Relaxed structures: Fd-3m CoAl2O4(100) on Pm-3m SrTiO3(100)

1 cell of CoAl2O4(100) on 2 of SrTiO3(100), with [01-1] along [011]; the film is strained by −3.3% and −3.3% in the plane and +3.5% along its normal. The learned potential PET-MAD placed the film on the substrate, for up to three pairs of terminations. DFT then relaxed up to 6 Å on each side of the interface, with the rest of the substrate held and the rest of the film rigid, and the same atoms of each slab alone.

The strained slab of Fd-3m CoAl2O4(100) alone (18 Al, 9 Co and 36 O atoms), relaxed in r2SCAN+rVV10:
63
Lattice="3.902 3.902 0 -3.902 3.902 0 0 0 33.6" pbc="T T F"
O -1.019 5.358 7.053
O -1.943 2.276 7.595
Al -1.539 3.936 7.748
Co 0.027 6.305 8.22
O 0.71 1.753 9.212
Al -1.138 1.644 9.28
O -0.9 3.595 9.403
O 2.763 3.644 9.446
Al 0.923 3.504 9.661
O 0.951 5.388 9.728
Co -2.095 4.701 10.519
O -1.089 1.521 11.372
O 1.077 3.622 11.48
Al 2.938 3.595 11.567
Al 0.961 5.529 11.581
O -3.02 3.507 11.727
O -0.911 5.628 11.742
Co -0.065 2.563 12.625
O 3.007 3.515 13.511
O 0.868 5.624 13.511
Al -2.941 3.594 13.67
Al -0.99 5.545 13.67
O 1.056 1.565 13.829
O -1.083 3.672 13.829
Co 1.936 4.569 14.713
O -2.862 3.688 15.598
O -1.069 5.45 15.598
Al 0.961 1.642 15.757
Al -0.99 3.593 15.757
O -0.912 1.736 15.916
O 0.883 3.499 15.916
Co -0.016 6.52 16.8
O 0.868 1.722 17.684
O -0.895 3.515 17.684
Al -0.99 1.643 17.843
Al 0.961 3.594 17.843
O 2.819 3.672 18.003
O 1.056 5.467 18.003
Co -1.966 4.569 18.887
O -1.069 1.548 19.771
O 1.04 3.688 19.771
Al 2.912 3.593 19.93
Al 0.961 5.544 19.93
O -3.019 3.499 20.09
O -0.912 5.638 20.09
Co -0.062 2.667 20.96
O 3 3.518 21.861
O 0.876 5.625 21.869
Al -2.932 3.568 22.011
Al -1.002 5.544 22.011
O 0.989 1.524 22.103
O -1.104 3.688 22.2
Co 2.064 4.703 23.063
Al 0.875 1.676 23.919
O -1.145 5.551 23.858
O 0.974 3.495 24.187
O -2.872 3.741 24.158
Al -0.973 3.742 24.31
O -0.876 1.885 24.354
Co -0.237 6.531 25.336
Al 1.274 4.047 25.875
O -0.348 4.543 26.004
O 2.686 3.584 26.592

The interface (18 Al, 9 Co, 66 O, 10 Sr and 10 Ti atoms), relaxed in r2SCAN+rVV10:
113
Lattice="3.902 3.902 0 -3.902 3.902 0 0 0 51.84" pbc="T T F"
O 1.948 1.948 6.725
O 1.948 5.85 6.725
Sr -3.898 3.904 6.934
Sr 0.004 3.904 6.934
Ti -1.95 1.952 8.626
Ti 1.952 1.952 8.626
O -0.001 1.949 8.671
O -1.952 3.9 8.671
O 1.95 3.9 8.671
O -0.001 5.851 8.671
O 1.95 1.949 10.637
O 1.95 5.851 10.637
Sr -3.9 3.903 10.679
Sr 0.002 3.903 10.679
Ti -1.951 1.951 12.572
O 0 1.951 12.572
Ti 1.951 1.951 12.572
O -1.951 3.902 12.572
O 1.951 3.902 12.572
O 0 5.853 12.572
Sr 0 0 14.523
O -1.951 1.951 14.523
O 1.951 1.951 14.523
Sr 0 3.902 14.523
Ti -1.951 1.951 16.474
O 0 1.951 16.474
Ti 1.951 1.951 16.474
O -1.951 3.902 16.474
O 1.951 3.902 16.474
O 0 5.853 16.474
Sr 0 0 18.425
O -1.951 1.951 18.425
O 1.951 1.951 18.425
Sr 0 3.902 18.425
O 0.011 1.974 20.231
O 1.979 3.904 20.345
Ti 1.882 1.946 20.389
O -1.958 3.912 20.389
Ti 1.934 5.819 20.362
O 0.015 5.84 20.478
O -1.659 1.929 22.292
Sr -0.111 3.861 22.256
Sr 0.018 7.776 22.288
O 1.689 2.016 22.364
O 0.061 5.706 23.794
O -2.087 3.912 24.198
O 2.362 3.967 24.247
Ti 1.769 5.755 24.155
Ti 1.873 2.148 24.332
O 0.146 2.686 24.826
Al -1.115 3.686 25.78
O -1.232 5.463 25.949
O -2.065 2.143 26.113
Co 0.032 6.432 26.952
O -0.837 3.545 27.697
Al -1.103 1.653 27.921
O 0.714 1.737 27.919
O 2.753 3.673 28.044
Al 0.917 3.49 28.222
O 0.963 5.4 28.302
Co -1.99 4.592 28.955
O -1.107 1.542 29.94
O 1.063 3.646 30.038
Al 2.933 3.601 30.125
Al 0.946 5.539 30.15
O -3.017 3.519 30.262
O -0.924 5.623 30.273
Co -0.058 2.569 31.178
O 3.006 3.518 32.057
O 0.866 5.626 32.057
Al -2.942 3.597 32.217
Al -0.991 5.547 32.216
O 1.054 1.568 32.376
O -1.084 3.675 32.376
Co 1.935 4.572 33.26
O -2.863 3.69 34.144
O -1.07 5.453 34.144
Al 0.959 1.645 34.303
Al -0.991 3.596 34.304
O -0.913 1.739 34.463
O 0.881 3.502 34.463
Co -0.017 6.523 35.346
O 0.866 1.724 36.231
O -0.896 3.518 36.231
Al -0.991 1.645 36.39
Al 0.96 3.597 36.39
O 2.818 3.675 36.55
O 1.054 5.47 36.549
Co -1.967 4.572 37.433
O -1.07 1.551 38.318
O 1.038 3.69 38.318
Al 2.911 3.596 38.477
Al 0.959 5.547 38.477
O -3.02 3.502 38.636
O -0.913 5.641 38.636
Co 0.032 2.574 39.51
O 2.987 3.515 40.413
O 0.877 5.631 40.4
Al -2.973 3.604 40.564
O -1.114 3.626 40.649
Al -0.996 5.538 40.559
O 1.051 1.536 40.754
Co 2.063 4.701 41.61
O -0.985 5.384 42.412
Al -0.959 3.508 42.468
O 0.859 3.601 42.73
O -2.798 3.665 42.709
Al 1.11 1.665 42.847
O -0.748 1.758 42.891
Co -0.024 6.328 43.91
Al 1.408 3.904 44.418
O 1.932 2.288 44.559
O 0.954 5.323 45.131

The strained slab of Fd-3m CoAl2O4(100) alone (18 Al, 9 Co and 36 O atoms), relaxed in r2SCAN+rVV10:
63
Lattice="3.902 3.902 0 -3.902 3.902 0 0 0 33.6" pbc="T T F"
O -1.021 5.354 7.055
O -1.945 2.272 7.598
Al -1.54 3.931 7.75
Co 0.025 6.301 8.223
O 0.709 1.749 9.216
Al -1.139 1.64 9.282
O -0.902 3.591 9.406
O 2.761 3.64 9.449
Al 0.922 3.5 9.663
O 0.949 5.384 9.731
Co -2.097 4.697 10.521
O -1.09 1.517 11.375
O 1.075 3.619 11.482
Al 2.936 3.591 11.57
Al 0.96 5.525 11.583
O -3.021 3.503 11.73
O -0.912 5.623 11.745
Co -0.067 2.559 12.627
O 3.006 3.511 13.513
O 0.866 5.62 13.513
Al -2.942 3.59 13.673
Al -0.991 5.541 13.672
O 1.054 1.561 13.832
O -1.084 3.669 13.832
Co 1.935 4.565 14.716
O -2.863 3.684 15.6
O -1.07 5.446 15.6
Al 0.959 1.638 15.759
Al -0.991 3.589 15.76
O -0.913 1.733 15.919
O 0.882 3.495 15.919
Co -0.017 6.516 16.803
O 0.867 1.718 17.687
O -0.896 3.511 17.687
Al -0.991 1.639 17.846
Al 0.96 3.59 17.846
O 2.818 3.669 18.006
O 1.054 5.463 18.005
Co -1.967 4.565 18.889
O -1.07 1.544 19.774
O 1.039 3.684 19.774
Al 2.911 3.589 19.933
Al 0.959 5.54 19.933
O -3.02 3.495 20.093
O -0.913 5.635 20.092
Co 0.032 2.568 20.966
O 2.987 3.509 21.869
O 0.877 5.625 21.856
Al -2.973 3.597 22.02
Al -0.996 5.531 22.016
O -1.114 3.62 22.105
O 1.051 1.529 22.21
Co 2.064 4.694 23.066
Al -0.959 3.502 23.924
O -0.985 5.377 23.868
O 0.86 3.594 24.186
O -2.797 3.659 24.165
Al 1.11 1.658 24.303
O -0.747 1.751 24.347
Co -0.024 6.322 25.366
Al 1.408 3.897 25.874
O 1.933 2.281 26.015
O 0.954 5.317 26.587

The interface (18 Al, 9 Co, 66 O, 10 Sr and 10 Ti atoms), relaxed in r2SCAN+rVV10:
113
Lattice="3.902 3.902 0 -3.902 3.902 0 0 0 51.84" pbc="T T F"
O 0.046 1.98 6.586
O -1.913 3.937 6.58
O 1.989 3.937 6.58
O 0.046 5.881 6.586
Ti 1.89 1.905 6.674
Ti 1.89 5.806 6.674
Sr -0.035 3.886 8.414
Sr 3.867 3.886 8.414
O -1.932 1.957 8.514
O -1.932 5.859 8.514
Ti 1.908 1.948 10.482
O 0.022 1.952 10.464
O -1.923 3.902 10.465
O 1.979 3.902 10.465
Ti 1.908 5.85 10.482
O 0.022 5.854 10.464
Sr 0 0 12.404
O -1.951 1.951 12.404
O 1.951 1.951 12.404
Sr 0 3.902 12.404
Ti -1.951 1.951 14.355
O 0 1.951 14.355
Ti 1.951 1.951 14.355
O -1.951 3.902 14.355
O 1.951 3.902 14.355
O 0 5.853 14.355
Sr 0 0 16.306
O -1.951 1.951 16.306
O 1.951 1.951 16.306
Sr 0 3.902 16.306
Ti -1.951 1.951 18.257
O 0 1.951 18.257
Ti 1.951 1.951 18.257
O -1.951 3.902 18.257
O 1.951 3.902 18.257
O 0 5.853 18.257
O 1.943 2.012 20.222
Sr -0.001 3.905 20.176
Sr 3.885 3.9 20.189
O 1.96 5.812 20.186
O -1.91 3.926 22.035
Ti 1.907 1.931 22.11
O 0.02 1.888 22.189
O -0.028 5.901 22.175
Ti 1.919 5.871 22.249
O 1.88 3.883 22.255
Sr -0.079 3.968 23.947
O -1.911 2.141 24.049
Sr 3.785 3.848 24.026
O -1.876 5.647 24.326
O 1.444 3.805 25.825
Al 1.444 2.081 25.986
O 0.521 0.603 26.29
Co 2.45 4.842 27.017
O 1.641 2.075 27.889
Al -2.559 4.065 28.025
O -0.711 4.176 27.961
O 1.321 6.077 28.174
Al -0.512 5.92 28.39
O 3.414 3.923 28.451
Co 0.467 3.153 29.081
O -2.528 3.973 30.057
O -0.362 6.075 30.193
Al 3.421 4.078 30.283
Al 1.51 6.036 30.254
O -0.539 2.061 30.395
O 1.546 4.16 30.415
Co -1.501 5.001 31.316
O 3.341 4.17 32.193
O 1.579 5.963 32.193
Al -0.467 2.14 32.352
Al 1.484 4.09 32.352
O 1.391 2.219 32.512
O -0.372 4.013 32.511
Co 0.508 7.017 33.395
O -0.388 2.234 34.28
O 1.405 3.996 34.28
Al 1.484 2.139 34.439
Al -0.468 4.09 34.439
O -2.34 4.184 34.598
O -0.545 5.947 34.598
Co 2.458 5.066 35.482
O 1.579 2.061 36.366
O -0.56 4.17 36.366
Al -2.418 4.09 36.525
Al -0.467 6.042 36.526
O 3.53 4.013 36.685
O 1.391 6.12 36.685
Co 0.508 3.115 37.569
O -2.497 3.996 38.453
O -0.388 6.136 38.453
Al 3.434 4.09 38.612
Al 1.484 6.041 38.613
O -0.545 2.045 38.772
O 1.562 4.184 38.772
Co -1.49 5.115 39.642
O 1.572 5.966 40.543
O 3.35 4.171 40.551
Al -0.458 2.114 40.693
Al 1.471 4.09 40.693
O -0.439 3.972 40.785
O 1.37 2.234 40.882
Co 0.636 7.151 41.745
O 1.328 4.098 42.54
Al -0.553 4.124 42.601
O -0.398 2.287 42.84
O -0.454 5.943 42.869
Al 1.501 2.288 42.992
O -2.305 4.332 43.036
Co 2.237 5.077 44.019
Al -0.154 6.495 44.557
O 2.126 3.089 44.686
O 1.258 6.032 45.274
